Relaxed crystal structures

Pd5HgS (P4/mmm), relaxed in r2SCAN:
{"group": "P4/mmm", "cell": {"a": 3.976, "c": 7.023}, "sites": [["Pd", "1a", 0, 0, 0], ["Pd", "4i", 0, 0.5, 0.297], ["Hg", "1c", 0.5, 0.5, 0], ["S", "1b", 0, 0, 0.5]]}

Pd4Cu2S (P4/mmm), relaxed in r2SCAN:
{"group": "P4/mmm", "cell": {"a": 3.917, "c": 6.534}, "sites": [["Cu", "1a", 0, 0, 0], ["Pd", "4i", 0, 0.5, 0.2732], ["Cu", "1c", 0.5, 0.5, 0], ["S", "1b", 0, 0, 0.5]]}

Pd8SiS (P-4), relaxed in r2SCAN:
{"group": "P-4", "cell": {"a": 5.143, "c": 5.617}, "sites": [["Pd", "4h", 0.3667, 0.2366, 0.1615], ["Pd", "4h", 0.8619, 0.2671, 0.3464], ["S", "1a", 0, 0, 0], ["Si", "1d", 0.5, 0.5, 0.5]]}

Pd8SiS (P-4), relaxed in PBEsol:
{"group": "P-4", "cell": {"a": 5.099, "c": 5.555}, "sites": [["Pd", "4h", 0.3673, 0.234, 0.159], ["Pd", "4h", 0.8651, 0.266, 0.3449], ["S", "1a", 0, 0, 0], ["Si", "1d", 0.5, 0.5, 0.5]]}
